Relaxed structures: Pm-3m CsPbBr3(110) on Pmc21 ScAlN2(010) [wurtzite (10-10)]

1 cell of CsPbBr3(110) on 3 of ScAlN2(010), with [001] along [10-1]; the film is strained by +2.8% and −2.2% in the plane and +0.4% along its normal. The learned potential PET-MAD placed the film on the substrate, for up to three pairs of terminations. DFT then relaxed up to 6 Å on each side of the interface, with the rest of the substrate held and the rest of the film rigid, and the same atoms of each slab alone.

The interface (24 Al, 15 Br, 5 Cs, 48 N, 5 Pb and 24 Sc atoms), relaxed in r2SCAN+rVV10:
121
Lattice="3.3217 4.9339 0 -6.6435 4.9339 0 0 0 56" pbc="T T F"
Sc -3.328 4.903 6.831
Sc -0.006 4.903 6.831
Sc -3.328 9.837 6.831
N -3.328 2.862 6.856
N -0.006 2.862 6.856
N -3.328 7.796 6.856
Al -1.668 2.433 7.693
Al -4.989 7.366 7.693
Al -1.668 7.366 7.693
N -4.989 5.445 7.838
N -1.667 5.445 7.838
N 1.654 5.445 7.838
N -1.666 2.97 9.507
N 1.655 2.97 9.507
N -1.666 7.904 9.507
Al -4.988 4.844 9.627
Al -1.666 4.844 9.627
Al 1.656 4.844 9.627
N -0.005 0.309 10.532
N -3.326 5.243 10.532
N -0.005 5.243 10.532
Sc -3.325 2.473 10.579
Sc -0.004 2.473 10.579
Sc -3.325 7.407 10.579
Sc 0 0.003 12.649
Sc -3.322 4.937 12.649
Sc 0 4.937 12.649
N -3.322 2.775 12.697
N 0 2.775 12.697
N -3.322 7.709 12.697
Al -1.661 2.375 13.624
Al -4.983 7.309 13.624
Al -1.661 7.309 13.624
N -4.983 5.431 13.743
N -1.661 5.431 13.743
N 1.661 5.431 13.743
N -1.661 2.964 15.395
N 1.661 2.964 15.395
N -1.661 7.897 15.395
Al -4.983 4.842 15.514
Al -1.661 4.842 15.514
Al 1.661 4.842 15.514
N 0 0.308 16.441
N -3.322 5.242 16.441
N 0 5.242 16.441
Sc -3.322 2.47 16.489
Sc 0 2.47 16.489
Sc -3.322 7.404 16.489
Sc 0 0.003 18.564
N -3.322 2.775 18.612
N 0 2.775 18.612
Sc -3.322 4.937 18.564
Sc 0 4.937 18.564
N -3.322 7.709 18.612
Al -1.661 2.375 19.539
Al -4.983 7.309 19.539
Al -1.661 7.309 19.539
N -4.983 5.431 19.658
N -1.661 5.431 19.658
N 1.661 5.431 19.658
N -1.661 2.964 21.31
N 1.661 2.964 21.31
N -1.661 7.897 21.31
Al -4.983 4.842 21.429
Al -1.661 4.842 21.429
Al 1.661 4.842 21.429
N 0 0.308 22.357
Sc -3.322 2.47 22.404
Sc 0 2.47 22.404
N -3.322 5.242 22.357
N 0 5.242 22.357
Sc -3.322 7.404 22.404
N -3.311 2.794 24.526
N -0.005 2.772 24.507
Sc -3.311 4.947 24.478
Sc 0.005 4.933 24.471
Sc 3.301 4.93 24.474
N -3.33 7.703 24.523
Al -1.648 2.376 25.446
Al -5.005 7.294 25.432
Al -1.655 7.32 25.435
N -4.996 5.412 25.527
N -1.634 5.448 25.549
N 1.642 5.431 25.578
N 1.617 2.941 27.212
N -1.579 3.009 27.211
N -1.689 7.867 27.234
Al -5.041 4.838 27.32
Al -1.604 4.923 27.343
Al 1.665 4.855 27.371
N -0.011 0.347 28.188
N -3.329 5.172 28.152
Sc -3.382 7.269 28.233
Sc -3.256 2.774 28.251
N 0.013 5.411 28.318
Sc 0.014 2.336 28.358
Br -4.738 7.711 30.509
Pb 0.043 5.135 30.606
Br -1.898 2.835 30.712
Cs -5.237 4.656 31.843
Br -1.993 6.246 32.912
Br 1.436 4.305 33.691
Cs -1.68 2.662 35.368
Br -5.001 5.129 35.368
Pb -3.341 7.596 35.368
Br 1.642 3.895 37.454
Br -1.68 6.362 37.454
Br -1.68 2.662 39.541
Cs -5.001 5.129 39.541
Pb -0.019 5.129 39.541
Br 1.642 3.895 41.627
Br -1.68 6.362 41.627
Cs -1.68 2.662 43.713
Br -5.001 5.129 43.713
Pb -3.341 7.596 43.713
Br 1.295 4.243 45.417
Br -1.825 6.557 46.018
Cs -5.018 5.167 47.421
Br -1.554 2.581 47.592
Pb 0.263 4.896 47.961
Br 2.293 3.413 49.175

The strained slab of Pm-3m CsPbBr3(110) alone (15 Br, 5 Cs and 5 Pb atoms), relaxed in r2SCAN+rVV10:
25
Lattice="3.3217 4.9339 0 -6.6435 4.9339 0 0 0 33.6" pbc="T T F"
Br 2.288 3.403 7.165
Pb 0.257 4.885 8.377
Br -1.558 2.568 8.747
Cs -5.026 5.158 8.921
Br -1.831 6.547 10.324
Br 1.289 4.232 10.922
Cs -1.687 2.652 12.628
Br -5.009 5.119 12.628
Pb -3.348 7.586 12.628
Br 1.635 3.885 14.714
Br -1.687 6.352 14.714
Br -1.687 2.652 16.8
Cs -5.009 5.119 16.8
Pb -0.026 5.119 16.8
Br 1.635 3.885 18.887
Br -1.687 6.352 18.887
Cs -1.687 2.652 20.973
Br -5.009 5.119 20.973
Pb -3.348 7.586 20.973
Br 1.288 4.233 22.677
Br -1.832 6.547 23.278
Cs -5.025 5.157 24.681
Br -1.561 2.571 24.852
Pb 0.256 4.886 25.221
Br 2.286 3.403 26.435
